Relaxed structures from a DFT study of interstitial H in amorphous In-Ga-Zn oxide (In:Ga:Zn = 1:1:4)

They can include metastable forms and reference structures, such as a clean host or a free molecule. Learned potentials proposed many of the starting structures, and made any amorphous part.

A periodic cell (Ga12HIn12O84Zn48, charge +1), relaxed in r2SCAN:
157
Lattice="12.5209 0 0 0 12.5209 0 0 0 12.5209" pbc="T T T"
O 5.978 4.47 0.16
Zn 11.931 8.076 0.17
Zn 11.168 2.071 0.278
O 3.057 3.603 0.337
Ga 7.419 7.643 0.323
O 8.696 8.975 0.349
Zn 7.706 10.598 0.274
O 5.254 1.064 0.635
In 9.89 5.304 0.622
O 5.797 8.431 0.669
Ga 3.62 1.864 0.76
O 8.454 3.801 0.919
In 2.101 9.431 1.008
O 0.383 2.657 1.128
In 1.049 0.486 1.322
O 0.829 5.405 1.278
O 8.216 6.49 1.573
O 12.447 8.569 1.945
O 10.928 11.26 1.943
O 7.426 11.289 2.04
In 9.252 12.504 2.023
Zn 6.256 0.375 2.11
O 10.425 1.735 2.065
In 6.676 4.796 2.093
O 1.877 11.191 2.051
Ga 12.438 4.143 2.236
O 2.801 1.327 2.321
O 2.918 8.032 2.29
Zn 1.347 6.88 2.4
O 10.73 4.816 2.519
Zn 8.928 2.891 2.641
In 4.944 8.35 2.623
Ga 11.356 9.747 2.812
O 7.829 1.241 2.969
Zn 8.67 7.697 3.014
O 5.414 6.283 3.092
O 5.046 3.516 3.185
Zn 3.326 11.657 3.256
O 0.375 0.617 3.482
O 6.863 8.534 3.53
O 4.977 0.232 3.643
O 9.702 9.26 3.623
Zn 7.796 10.199 3.587
O 8.008 4.295 3.665
Zn 1.82 2.053 3.772
Zn 11.377 1.758 3.863
O 0.375 3.348 3.862
O 0.637 6.527 4.139
Ga 4.924 2.001 4.17
Zn 4.341 5.059 4.182
Zn 9.757 5.238 4.179
O 4.406 10.045 4.178
O 12.233 10.061 4.445
Zn 6.67 6.949 4.673
Ga 0.526 11.721 4.673
O 8.713 6.784 4.772
Zn 8.223 0.968 4.893
O 9.842 2.131 4.887
Zn 0.365 8.204 4.989
Zn 5.631 11.39 4.987
O 7.576 11.417 5.036
O 2.332 11.642 5.092
O 3.273 2.039 5.234
Zn 7.036 3.999 5.315
In 0.46 4.846 5.332
O 6.359 2.171 5.361
O 2.799 4.875 5.386
Zn 10.291 9.232 5.468
O 5.706 5.46 5.671
Zn 3.143 9.839 5.715
O 10.921 4.917 5.803
O 1.915 8.428 6.135
O 12.104 12.508 6.056
O 11.415 7.99 6.337
Zn 3.207 0.305 6.388
Zn 9.885 3.325 6.39
Zn 2.57 6.617 6.415
Ga 2.75 3.342 6.457
O 5.125 0.014 6.681
Zn 8.41 6.398 6.653
O 0.904 3.12 6.801
O 8.228 4.445 6.754
O 8.149 0.679 6.925
O 6.864 7.645 6.943
Zn 8.102 11.199 6.913
Ga 6.401 1.322 7.028
O 9.946 10.378 7.087
Zn 0.366 1.324 7.342
O 0.904 5.864 7.256
Ga 5.595 6.348 7.301
Ga 11.511 11.394 7.43
In 11.255 6.244 7.496
O 3.967 7.025 7.61
O 3.533 10.399 7.66
Zn 0.768 8.41 7.851
O 0.312 10.305 7.93
O 2.166 0.685 7.995
O 9.773 2.76 8.245
O 3.202 3.559 8.218
O 6.738 10.648 8.162
Zn 9.592 0.889 8.31
O 6.261 2.546 8.328
O 9.345 6.786 8.276
Zn 4.996 11.48 8.429
Zn 7.887 3.59 8.488
Zn 10.148 8.746 8.453
Zn 1.934 11.222 8.46
O 11.594 0.385 8.594
Zn 3.741 8.675 8.635
Zn 6.903 8.722 8.557
Zn 5.001 3.934 8.789
In 1.141 4.361 8.798
O 6.13 5.493 8.866
O 11.584 4.879 9.073
O 11.771 7.816 9.088
O 2.001 8.445 9.431
O 8.639 9.08 9.635
O 8.964 12.21 9.623
Zn 8.342 6.156 9.774
O 5.338 8.589 9.798
In 2.89 1.64 9.853
Zn 7.733 10.818 9.876
O 4.351 0.05 9.982
In 10.447 3.521 10.112
O 1.121 2.728 10.197
O 8.47 4.274 10.277
O 1.318 11.435 10.31
Zn 12.37 0.302 10.411
Zn 11.887 6.373 10.444
Zn 5.578 6.73 10.415
Zn 0.622 9.537 10.459
O 4.551 3.086 10.584
O 1.169 5.544 10.619
H 5.372 2.572 10.712
Zn 2.332 7.117 10.854
O 10.376 1.694 11.046
Ga 8.82 0.727 11.112
O 3.946 6.076 11.139
O 7.235 1.631 11.191
O 7.338 6.84 11.212
Zn 9.677 8.662 11.23
Zn 5.763 0.314 11.416
O 6.489 11.001 11.361
Zn 2.976 11.674 11.358
O 11.38 9.659 11.457
Zn 5.196 9.465 11.585
Zn 7.45 3.454 11.825
O 10.604 6.888 11.863
O 2.562 0.947 12.024
O 11.278 4.107 12.003
Ga 4.33 4.53 11.979
O 1.24 8.281 12.021
In 1.041 4.01 12.094
O 12.175 0.234 12.332
O 3.588 10.183 12.275
Zn 10.998 11.206 12.474
O 9.149 12.047 12.48

A periodic cell (Ga12HIn12O84Zn48, charge +1), relaxed in HSE06:
157
Lattice="12.5209 0 0 0 12.5209 0 0 0 12.5209" pbc="T T T"
O 5.974 4.457 0.177
Zn 11.933 8.101 0.18
Zn 11.176 2.077 0.275
O 3.06 3.598 0.325
Ga 7.43 7.641 0.303
O 8.695 8.975 0.313
Zn 7.714 10.601 0.275
O 5.242 1.052 0.639
In 9.909 5.313 0.625
O 5.814 8.429 0.667
Ga 3.619 1.864 0.759
O 8.47 3.828 0.9
In 2.143 9.435 1.004
O 0.38 2.667 1.121
In 1.059 0.489 1.321
O 0.857 5.401 1.29
O 8.22 6.498 1.561
O 12.418 8.552 1.971
O 1.892 11.193 2.023
O 10.901 11.249 1.956
O 7.434 11.291 2.037
In 9.248 12.504 2.012
Zn 6.248 0.366 2.117
O 10.414 1.731 2.054
In 6.685 4.817 2.086
Ga 12.448 4.15 2.23
O 2.782 1.343 2.309
O 2.931 8.04 2.287
Zn 1.324 6.902 2.415
O 10.747 4.833 2.509
Zn 8.902 2.878 2.599
In 4.953 8.327 2.603
Ga 11.34 9.742 2.821
O 7.835 1.227 2.959
Zn 8.652 7.694 3.024
O 5.418 6.279 3.08
O 5.048 3.509 3.193
Zn 3.317 11.622 3.276
O 0.37 0.607 3.481
O 6.844 8.539 3.53
O 4.96 0.237 3.641
O 8.003 4.278 3.639
O 9.688 9.259 3.629
Zn 7.79 10.199 3.584
Zn 11.373 1.771 3.837
Zn 1.81 2.048 3.774
O 0.37 3.354 3.856
Ga 4.912 1.999 4.176
Zn 4.343 5.051 4.174
Zn 9.754 5.22 4.17
O 0.646 6.531 4.167
O 4.395 10.041 4.194
O 12.21 10.068 4.454
Zn 6.66 6.959 4.681
Ga 0.514 11.723 4.682
O 8.689 6.751 4.753
Zn 8.226 0.971 4.89
O 9.854 2.11 4.899
Zn 0.329 8.195 5.033
Zn 5.618 11.397 4.99
O 7.563 11.418 5.032
O 2.316 11.638 5.1
O 3.264 2.045 5.24
Zn 7.027 3.998 5.292
In 0.452 4.841 5.33
O 6.352 2.166 5.355
O 2.788 4.876 5.374
Zn 10.3 9.282 5.468
O 5.701 5.459 5.663
Zn 3.129 9.832 5.73
O 10.924 4.918 5.804
O 12.124 12.498 6.081
O 1.883 8.435 6.161
Zn 3.201 0.311 6.389
Zn 9.888 3.32 6.389
Zn 2.55 6.618 6.407
O 11.357 7.988 6.355
Ga 2.736 3.355 6.451
Zn 8.415 6.377 6.643
O 5.12 0.022 6.686
O 8.222 4.425 6.733
O 0.9 3.118 6.797
O 8.143 0.684 6.925
O 6.872 7.63 6.935
Zn 8.097 11.212 6.906
Ga 6.401 1.324 7.018
O 9.952 10.409 7.084
O 0.899 5.843 7.254
Ga 5.588 6.352 7.287
Zn 0.375 1.324 7.359
In 11.266 6.227 7.504
Ga 11.518 11.398 7.452
O 3.974 7.063 7.552
O 3.527 10.405 7.67
Zn 0.775 8.41 7.891
O 2.174 0.69 8.011
O 0.295 10.301 7.983
O 9.779 2.761 8.25
O 3.194 3.584 8.201
O 6.742 10.65 8.161
Zn 9.591 0.894 8.315
O 6.262 2.542 8.318
O 9.354 6.754 8.264
Zn 10.16 8.717 8.407
Zn 4.997 11.482 8.427
Zn 7.893 3.578 8.472
Zn 6.904 8.725 8.541
Zn 1.929 11.228 8.468
O 11.597 0.385 8.61
Zn 3.739 8.671 8.634
Zn 4.998 3.918 8.782
In 1.148 4.358 8.803
O 6.098 5.497 8.849
O 11.596 4.856 9.074
O 11.772 7.78 9.082
O 2.013 8.441 9.457
O 8.664 9.07 9.605
O 8.954 12.229 9.631
Zn 8.345 6.152 9.769
O 5.343 8.586 9.787
In 2.896 1.637 9.869
Zn 7.757 10.806 9.863
O 4.353 0.062 9.985
In 10.44 3.525 10.114
O 1.155 2.741 10.2
O 8.471 4.272 10.259
O 1.335 11.438 10.325
Zn 12.389 0.286 10.421
Zn 5.572 6.727 10.401
Zn 11.887 6.349 10.45
Zn 0.645 9.549 10.484
O 4.549 3.091 10.584
O 1.176 5.533 10.623
H 5.364 2.578 10.714
Zn 2.327 7.111 10.882
Ga 8.819 0.735 11.119
O 10.362 1.714 11.056
O 7.239 1.637 11.209
O 3.954 6.084 11.169
O 7.335 6.837 11.199
Zn 9.697 8.667 11.211
Zn 5.777 0.315 11.42
O 6.509 11.002 11.351
Zn 2.997 11.681 11.362
O 11.392 9.668 11.465
Zn 5.218 9.469 11.579
Zn 7.455 3.468 11.819
O 10.618 6.889 11.874
O 2.564 0.948 12.026
O 11.287 4.125 11.99
Ga 4.333 4.534 11.989
O 1.249 8.296 12.049
In 1.048 4.016 12.099
O 12.182 0.236 12.345
O 3.604 10.18 12.264
Zn 10.999 11.211 12.492
O 9.152 12.056 12.481

A periodic cell (Ga12HIn12O84Zn48, charge -1), relaxed in r2SCAN:
157
Lattice="12.5209 0 0 0 12.5209 0 0 0 12.5209" pbc="T T T"
Zn 11.06 11.182 0.017
O 5.937 4.525 0.113
Zn 11.189 2.072 0.234
Zn 11.939 8.02 0.203
Zn 7.695 10.645 0.244
Ga 7.364 7.693 0.288
O 8.661 9.002 0.336
O 3.075 3.658 0.501
In 9.77 5.315 0.547
O 5.257 1.124 0.675
O 5.773 8.501 0.699
Ga 3.623 1.916 0.902
O 8.356 3.807 0.934
O 0.361 2.703 1.067
In 2.071 9.448 1.067
O 0.761 5.498 1.192
In 1.072 0.558 1.37
O 8.146 6.522 1.53
O 12.464 8.613 1.944
In 9.281 0.021 2.008
O 10.399 1.806 2.021
O 7.467 11.295 2.033
O 10.924 11.267 1.996
Zn 6.293 0.364 2.072
Ga 12.302 4.232 2.083
In 6.662 4.821 2.053
O 1.935 11.249 2.063
O 2.912 8.038 2.326
O 10.649 4.999 2.442
Zn 1.348 6.872 2.414
O 2.779 1.438 2.503
Zn 8.89 2.936 2.66
In 4.935 8.383 2.663
Ga 11.389 9.77 2.88
O 7.85 1.254 2.95
Zn 8.636 7.694 2.957
O 5.45 6.328 3.096
O 5.202 3.535 3.193
Zn 3.327 11.774 3.302
O 0.33 0.629 3.476
O 5.054 0.214 3.624
O 6.882 8.556 3.569
O 9.717 9.217 3.584
Zn 7.858 10.216 3.573
O 0.167 3.417 3.657
O 8.056 4.425 3.679
Zn 11.358 1.832 3.819
Zn 1.698 2.099 3.981
Zn 4.398 5.08 4.143
O 0.614 6.529 4.139
Ga 5.095 1.991 4.155
Zn 9.796 5.306 4.197
O 4.391 10.035 4.224
O 12.383 10.071 4.411
Ga 0.544 11.765 4.698
Zn 6.676 7.018 4.751
Zn 8.271 0.923 4.896
O 9.826 2.145 4.882
O 8.834 6.971 4.883
Zn 0.387 8.23 4.994
Zn 5.639 11.364 5.003
O 7.592 11.394 5.04
O 2.36 11.727 5.138
In 0.468 4.755 5.221
O 6.568 2.112 5.324
Zn 7.073 3.993 5.294
O 2.865 4.952 5.295
O 3.709 2.07 5.379
Zn 9.994 8.73 5.456
O 5.756 5.468 5.664
O 10.919 4.873 5.793
Zn 3.104 9.875 5.764
O 1.221 2.718 5.856
O 12.07 0.006 6.053
O 1.92 8.394 6.177
Ga 2.882 3.396 6.342
O 11.452 7.919 6.31
Zn 3.259 0.423 6.435
Zn 9.878 3.291 6.433
Zn 2.519 6.564 6.458
Zn 8.368 6.342 6.72
O 5.18 12.487 6.699
O 8.224 4.432 6.771
Zn 8.126 11.133 6.926
O 8.197 0.6 6.95
Ga 6.457 1.282 7.009
O 6.833 7.59 6.989
O 9.927 10.235 7.037
O 0.89 5.599 7.189
Zn 0.362 1.403 7.297
Ga 5.551 6.271 7.334
Ga 11.479 11.322 7.35
In 11.3 6.203 7.483
O 3.949 7.021 7.609
O 3.515 10.396 7.701
O 0.383 10.334 7.782
Zn 0.781 8.465 7.883
O 2.164 0.735 8.034
H 12.455 2.842 7.988
O 3.071 3.623 8.135
O 6.722 10.597 8.162
Zn 9.636 0.84 8.317
O 6.221 2.53 8.264
O 9.656 2.738 8.284
O 9.37 6.791 8.283
Zn 7.799 3.612 8.527
Zn 10.141 8.737 8.456
Zn 1.908 11.303 8.457
Zn 4.987 11.472 8.452
O 11.523 0.221 8.6
Zn 3.732 8.666 8.649
Zn 6.885 8.685 8.601
Zn 4.903 3.791 8.92
In 1.041 4.211 8.857
O 6.051 5.394 8.88
O 11.497 4.943 9.147
O 11.79 7.823 9.053
O 1.999 8.436 9.466
O 8.924 12.171 9.626
O 8.63 9.075 9.656
Zn 8.415 6.189 9.823
O 5.32 8.558 9.831
Zn 7.67 10.811 9.893
O 4.319 0.02 10.022
In 2.903 1.661 9.952
In 10.396 3.509 10.113
O 8.437 4.302 10.311
O 1.302 11.445 10.325
Zn 12.298 0.284 10.415
O 1.126 2.692 10.379
Zn 5.545 6.664 10.42
Zn 11.885 6.403 10.451
Zn 0.696 9.549 10.547
O 4.353 3.064 10.607
O 1.146 5.526 10.598
Zn 2.327 7.089 10.878
O 10.46 1.633 10.976
Ga 8.882 0.686 11.107
O 7.332 1.605 11.246
O 3.924 6.081 11.205
O 7.315 6.867 11.192
Zn 9.693 8.714 11.245
Zn 5.732 0.497 11.368
O 6.438 11.065 11.378
Zn 2.952 11.702 11.414
O 11.413 9.647 11.492
Zn 5.162 9.508 11.587
Zn 7.325 3.429 11.811
O 10.571 6.915 11.846
Ga 4.289 4.425 11.89
O 11.18 4.101 12.024
In 1.121 4.024 12.11
O 1.246 8.259 12.062
O 2.572 0.929 12.199
O 3.517 10.147 12.256
O 12.198 0.218 12.375
O 9.205 12.021 12.484

A periodic cell (Ga12HIn12O84Zn48, charge -1), relaxed in HSE06:
157
Lattice="12.5209 0 0 0 12.5209 0 0 0 12.5209" pbc="T T T"
Zn 11.062 11.188 0.035
O 5.933 4.51 0.129
Zn 11.197 2.081 0.228
Zn 11.94 8.048 0.21
Ga 7.367 7.685 0.273
O 8.653 8.996 0.316
Zn 7.702 10.644 0.25
O 3.081 3.65 0.488
In 9.784 5.323 0.557
O 5.246 1.111 0.682
O 5.784 8.496 0.698
Ga 3.621 1.913 0.902
O 8.361 3.834 0.926
O 0.361 2.714 1.061
In 2.094 9.45 1.067
O 0.787 5.49 1.198
In 1.082 0.56 1.369
O 8.149 6.528 1.521
In 9.278 0.027 1.994
O 10.389 1.805 2.009
In 6.665 4.831 2.05
O 12.453 8.613 1.961
O 1.944 11.251 2.043
O 7.476 11.302 2.032
O 10.897 11.26 2.01
Zn 6.287 0.361 2.084
Ga 12.311 4.24 2.078
O 2.924 8.047 2.319
O 10.665 5.017 2.436
Zn 1.341 6.883 2.421
O 2.761 1.454 2.492
Zn 8.871 2.927 2.631
In 4.943 8.365 2.645
O 7.859 1.243 2.945
Ga 11.382 9.772 2.889
Zn 8.618 7.698 2.957
O 5.456 6.328 3.085
O 5.215 3.533 3.204
Zn 3.323 11.736 3.319
O 0.326 0.622 3.472
O 5.04 0.222 3.624
O 6.867 8.562 3.564
O 9.71 9.215 3.586
Zn 7.855 10.22 3.57
O 0.159 3.429 3.654
O 8.058 4.418 3.661
Zn 11.354 1.844 3.795
Zn 1.681 2.105 3.972
Zn 4.406 5.078 4.138
Ga 5.082 1.993 4.164
Zn 9.794 5.3 4.192
O 0.627 6.529 4.154
O 4.384 10.036 4.227
O 12.375 10.076 4.413
Ga 0.537 11.767 4.699
Zn 6.676 7.034 4.759
Zn 8.271 0.93 4.898
O 9.838 2.126 4.891
O 8.82 6.962 4.872
Zn 0.37 8.226 5.017
Zn 5.631 11.375 5.005
O 7.582 11.391 5.038
O 2.349 11.726 5.143
In 0.458 4.758 5.22
O 6.559 2.108 5.322
Zn 7.067 3.992 5.274
O 2.864 4.956 5.282
O 3.701 2.081 5.386
Zn 9.984 8.725 5.451
O 5.762 5.476 5.656
O 1.213 2.731 5.849
O 10.921 4.879 5.795
Zn 3.097 9.871 5.774
O 12.087 12.512 6.07
O 1.902 8.398 6.191
Ga 2.866 3.41 6.333
O 11.424 7.904 6.318
Zn 3.255 0.432 6.435
Zn 9.885 3.29 6.426
Zn 2.509 6.562 6.448
Zn 8.372 6.323 6.716
O 5.176 12.494 6.704
O 8.221 4.415 6.753
Zn 8.127 11.141 6.921
O 8.191 0.604 6.951
Ga 6.456 1.283 7.003
O 6.843 7.583 6.983
O 9.931 10.24 7.036
O 0.885 5.588 7.187
Zn 0.376 1.399 7.307
Ga 5.548 6.28 7.319
Ga 11.482 11.318 7.36
In 11.307 6.19 7.493
O 3.958 7.05 7.562
O 3.51 10.401 7.709
O 0.365 10.326 7.836
Zn 0.783 8.461 7.905
O 2.176 0.741 8.049
H 12.464 2.85 8.004
O 3.066 3.653 8.116
O 6.726 10.601 8.163
Zn 9.639 0.844 8.322
O 6.223 2.526 8.257
O 9.671 2.739 8.283
O 9.374 6.767 8.275
Zn 10.145 8.716 8.435
Zn 7.812 3.587 8.507
Zn 1.903 11.309 8.465
Zn 4.985 11.473 8.45
O 11.52 0.213 8.606
Zn 3.724 8.661 8.647
Zn 6.881 8.691 8.591
Zn 4.9 3.785 8.904
In 1.049 4.208 8.862
O 6.026 5.407 8.864
O 11.505 4.926 9.147
O 11.786 7.796 9.05
O 2.002 8.424 9.482
O 8.644 9.065 9.645
O 8.909 12.191 9.63
Zn 8.4 6.174 9.813
O 5.318 8.56 9.823
Zn 7.689 10.802 9.885
O 4.32 0.027 10.031
In 2.914 1.661 9.974
In 10.392 3.511 10.113
O 8.434 4.29 10.291
O 1.31 11.444 10.338
Zn 12.308 0.273 10.419
O 1.157 2.704 10.384
Zn 5.532 6.667 10.406
Zn 11.878 6.381 10.456
O 4.347 3.077 10.595
O 1.145 5.513 10.607
Zn 0.707 9.552 10.558
Zn 2.317 7.079 10.9
O 10.455 1.643 10.977
Ga 8.884 0.692 11.113
O 3.927 6.081 11.224
O 7.308 6.862 11.181
Zn 9.704 8.71 11.241
O 7.339 1.604 11.273
Zn 5.744 0.49 11.38
O 6.455 11.058 11.374
Zn 2.962 11.702 11.417
O 11.416 9.655 11.501
Zn 5.173 9.513 11.588
Zn 7.334 3.439 11.81
Ga 4.295 4.424 11.89
O 10.582 6.914 11.861
O 11.167 4.11 12.018
In 1.136 4.022 12.114
O 1.252 8.273 12.082
O 2.572 0.928 12.202
O 3.525 10.146 12.259
O 12.204 0.221 12.386
O 9.209 12.026 12.484

A periodic cell (Ga12HIn12O84Zn48, charge -1), relaxed in r2SCAN:
157
Lattice="12.5209 0 0 0 12.5209 0 0 0 12.5209" pbc="T T T"
Zn 11.025 11.152 0.012
Zn 11.923 8.048 0.135
O 5.947 4.517 0.154
Zn 7.68 10.654 0.217
Zn 11.204 2.034 0.267
Ga 7.382 7.684 0.318
O 8.656 9.014 0.335
O 3.036 3.653 0.455
O 5.248 1.096 0.604
In 9.853 5.272 0.618
Ga 3.622 1.902 0.748
O 5.776 8.493 0.692
O 8.405 3.797 0.975
In 2.083 9.447 0.999
O 0.386 2.672 1.133
In 1.086 0.511 1.316
O 0.78 5.434 1.262
O 8.187 6.509 1.546
O 12.416 8.545 1.908
In 9.249 0.019 1.99
Zn 6.258 0.394 2.047
O 10.433 1.746 2.036
O 10.893 11.239 1.988
O 7.431 11.303 2.011
In 6.674 4.817 2.082
O 1.89 11.207 2.06
Ga 12.423 4.162 2.239
O 2.836 1.345 2.346
O 2.905 8.045 2.28
Zn 1.315 6.902 2.396
O 10.71 4.836 2.53
In 4.934 8.375 2.649
Zn 8.952 2.933 2.733
Ga 11.356 9.719 2.839
O 7.806 1.272 2.916
Zn 8.629 7.668 2.991
O 5.45 6.334 3.125
O 5.117 3.545 3.195
Zn 3.346 11.72 3.232
O 0.387 0.648 3.492
Zn 7.845 10.213 3.54
O 5.014 0.246 3.617
O 6.881 8.547 3.57
O 9.697 9.205 3.594
O 8.027 4.455 3.697
Zn 1.831 2.088 3.783
Zn 11.368 1.76 3.87
O 0.381 3.376 3.86
O 0.635 6.517 4.144
Ga 4.96 2.012 4.153
Zn 4.405 5.095 4.178
Zn 9.793 5.27 4.245
O 4.416 10.049 4.162
O 12.407 10.005 4.326
Ga 0.574 11.685 4.607
O 9.734 2.233 4.714
Zn 8.21 0.951 4.846
Zn 6.677 7.034 4.786
O 8.844 6.96 4.908
Zn 0.384 8.216 4.987
Zn 5.63 11.4 4.97
O 7.569 11.406 5.005
O 2.383 11.697 5.069
O 3.332 2.101 5.22
O 6.402 2.155 5.344
Zn 7.098 3.972 5.324
In 0.497 4.854 5.372
O 2.883 4.96 5.358
Zn 9.978 8.701 5.465
O 5.776 5.448 5.701
Zn 3.14 9.891 5.71
O 10.94 4.923 5.823
O 12.111 12.31 6.013
O 1.957 8.445 6.106
O 11.459 7.938 6.334
Zn 3.171 0.389 6.408
Zn 2.619 6.655 6.386
Zn 10.055 3.196 6.458
Ga 2.895 3.439 6.456
O 5.108 0.032 6.656
H 11.431 2.202 6.663
Zn 8.372 6.273 6.727
O 1.08 3.27 6.779
O 8.311 4.356 6.761
O 8.188 0.63 6.876
Zn 8.128 11.145 6.88
Ga 6.443 1.289 7.01
O 6.861 7.587 6.964
O 9.892 10.199 7.038
Zn 0.208 1.359 7.242
O 0.934 5.978 7.303
Ga 5.585 6.271 7.36
Ga 11.491 11.211 7.355
In 11.249 6.222 7.525
O 3.999 7.052 7.612
O 3.489 10.429 7.667
Zn 0.789 8.301 7.846
O 2.048 0.74 7.959
O 0.303 10.19 7.992
O 6.704 10.63 8.111
O 3.315 3.633 8.216
Zn 9.656 0.814 8.26
O 6.291 2.488 8.319
O 9.329 6.761 8.312
O 9.645 2.698 8.368
Zn 1.857 11.285 8.424
Zn 4.969 11.496 8.406
Zn 7.883 3.548 8.535
Zn 10.11 8.723 8.483
O 11.531 0.172 8.57
Zn 3.725 8.702 8.637
Zn 6.876 8.709 8.562
In 1.195 4.383 8.775
O 6.152 5.456 8.922
Zn 5.086 3.802 9.051
O 11.597 4.832 9.062
O 11.733 7.793 9.121
O 2.004 8.398 9.427
O 8.588 9.084 9.647
O 8.913 12.188 9.589
Zn 8.304 6.128 9.809
O 5.318 8.604 9.812
O 4.306 0.069 9.943
In 2.91 1.735 9.86
Zn 7.658 10.83 9.856
In 10.443 3.491 10.129
O 1.123 2.786 10.204
O 1.29 11.421 10.3
Zn 12.273 0.204 10.401
O 8.475 4.282 10.355
Zn 0.592 9.518 10.389
Zn 11.857 6.333 10.452
Zn 5.532 6.737 10.455
O 1.146 5.557 10.628
O 4.422 3.032 10.678
Zn 2.329 7.111 10.877
O 10.501 1.609 10.998
Ga 8.899 0.694 11.081
O 7.359 1.62 11.247
O 3.927 6.081 11.195
O 7.301 6.891 11.211
Zn 9.647 8.663 11.232
Zn 5.742 0.533 11.292
O 6.435 11.092 11.341
Zn 2.95 11.712 11.322
O 11.356 9.64 11.444
Zn 5.18 9.537 11.587
Zn 7.365 3.432 11.855
Ga 4.299 4.441 11.913
O 10.564 6.867 11.864
O 11.25 4.081 12.016
O 1.228 8.301 12.007
O 2.527 0.956 12.068
In 1.06 4.015 12.097
O 3.55 10.214 12.256
O 12.196 0.174 12.364
O 9.192 12.021 12.463

A periodic cell (Ga12HIn12O84Zn48, charge -1), relaxed in HSE06:
157
Lattice="12.5209 0 0 0 12.5209 0 0 0 12.5209" pbc="T T T"
Zn 11.028 11.157 0.029
Zn 11.925 8.067 0.148
O 5.942 4.498 0.174
Zn 7.692 10.656 0.224
Zn 11.212 2.043 0.264
Ga 7.384 7.678 0.306
O 8.649 9.008 0.316
O 3.038 3.646 0.439
O 5.236 1.086 0.608
In 9.869 5.279 0.628
Ga 3.618 1.9 0.746
O 5.786 8.494 0.695
O 8.418 3.822 0.97
In 2.131 9.45 0.987
O 0.387 2.681 1.127
In 1.094 0.511 1.311
O 0.803 5.429 1.269
O 8.188 6.515 1.539
O 12.377 8.515 1.938
In 9.249 0.024 1.977
O 10.428 1.742 2.027
O 1.904 11.207 2.026
O 10.866 11.227 2.001
O 7.442 11.31 2.01
Zn 6.253 0.392 2.054
In 6.677 4.829 2.08
Ga 12.433 4.168 2.234
O 2.818 1.354 2.334
O 2.916 8.054 2.275
Zn 1.292 6.921 2.407
O 10.726 4.852 2.525
In 4.94 8.359 2.638
Zn 8.94 2.925 2.718
Ga 11.342 9.714 2.849
O 7.813 1.261 2.906
Zn 8.611 7.673 2.991
O 5.452 6.334 3.115
O 5.121 3.541 3.207
Zn 3.337 11.693 3.246
O 0.384 0.637 3.491
Zn 7.839 10.217 3.54
O 4.998 0.254 3.615
O 6.865 8.553 3.569
O 9.685 9.206 3.602
O 8.021 4.451 3.681
Zn 1.822 2.082 3.781
Zn 11.369 1.774 3.852
O 0.38 3.383 3.855
Ga 4.949 2.013 4.161
Zn 4.409 5.093 4.175
Zn 9.789 5.259 4.243
O 0.656 6.517 4.171
O 4.408 10.046 4.167
O 12.405 10.005 4.321
Ga 0.564 11.682 4.612
O 9.729 2.236 4.699
Zn 8.206 0.959 4.842
Zn 6.677 7.045 4.793
O 8.832 6.949 4.898
Zn 0.368 8.215 5.016
Zn 5.618 11.41 4.969
O 7.557 11.408 5.002
O 2.371 11.694 5.072
O 3.324 2.105 5.225
O 6.395 2.153 5.341
Zn 7.09 3.975 5.308
In 0.488 4.849 5.373
O 2.883 4.96 5.355
Zn 9.965 8.691 5.463
O 5.779 5.459 5.695
Zn 3.129 9.887 5.72
O 10.943 4.93 5.827
O 12.116 12.286 6.026
O 1.938 8.45 6.13
O 11.431 7.927 6.347
Zn 3.167 0.392 6.407
Zn 10.061 3.195 6.446
Zn 2.6 6.653 6.388
Ga 2.878 3.449 6.451
H 11.44 2.178 6.613
O 5.106 0.04 6.66
O 8.304 4.347 6.745
Zn 8.376 6.261 6.725
O 1.072 3.278 6.779
O 8.186 0.634 6.873
Zn 8.126 11.154 6.873
Ga 6.445 1.29 7.003
O 6.872 7.583 6.963
O 9.891 10.204 7.039
Zn 0.204 1.346 7.248
O 0.928 5.961 7.308
Ga 5.583 6.284 7.348
Ga 11.489 11.202 7.367
In 11.258 6.209 7.536
O 4.008 7.081 7.57
O 3.484 10.436 7.675
Zn 0.787 8.301 7.876
O 2.054 0.745 7.967
O 0.29 10.187 8.023
O 6.709 10.636 8.115
O 3.304 3.649 8.202
Zn 9.662 0.823 8.263
O 6.296 2.486 8.309
O 9.336 6.737 8.306
O 9.665 2.704 8.365
Zn 1.847 11.291 8.429
Zn 4.967 11.5 8.404
Zn 7.895 3.533 8.516
Zn 10.114 8.702 8.462
O 11.533 0.164 8.574
Zn 3.717 8.7 8.635
Zn 6.876 8.717 8.557
In 1.194 4.375 8.779
O 6.129 5.466 8.907
Zn 5.081 3.797 9.027
O 11.603 4.817 9.067
O 11.728 7.768 9.121
O 2.008 8.392 9.448
O 8.603 9.074 9.639
O 8.907 12.21 9.592
Zn 8.294 6.118 9.805
O 5.318 8.603 9.804
Zn 7.684 10.825 9.847
O 4.309 0.084 9.946
In 2.922 1.744 9.874
In 10.435 3.495 10.132
O 1.148 2.793 10.207
O 8.472 4.272 10.336
O 1.297 11.422 10.309
Zn 12.287 0.203 10.406
Zn 5.523 6.737 10.441
Zn 0.61 9.526 10.413
Zn 11.856 6.314 10.458
O 1.149 5.544 10.633
O 4.416 3.053 10.664
Zn 2.321 7.102 10.9
O 10.498 1.622 11
Ga 8.904 0.7 11.085
O 3.933 6.088 11.222
O 7.294 6.883 11.205
Zn 9.662 8.662 11.23
Zn 5.756 0.526 11.303
O 7.368 1.619 11.272
O 6.459 11.088 11.335
Zn 2.963 11.721 11.315
O 11.365 9.645 11.458
Zn 5.201 9.542 11.582
Zn 7.376 3.439 11.859
Ga 4.304 4.443 11.916
O 10.575 6.863 11.878
O 11.249 4.092 12.009
O 1.236 8.312 12.034
O 2.528 0.958 12.066
In 1.067 4.018 12.101
O 3.563 10.215 12.235
O 12.201 0.178 12.374
O 9.2 12.027 12.462
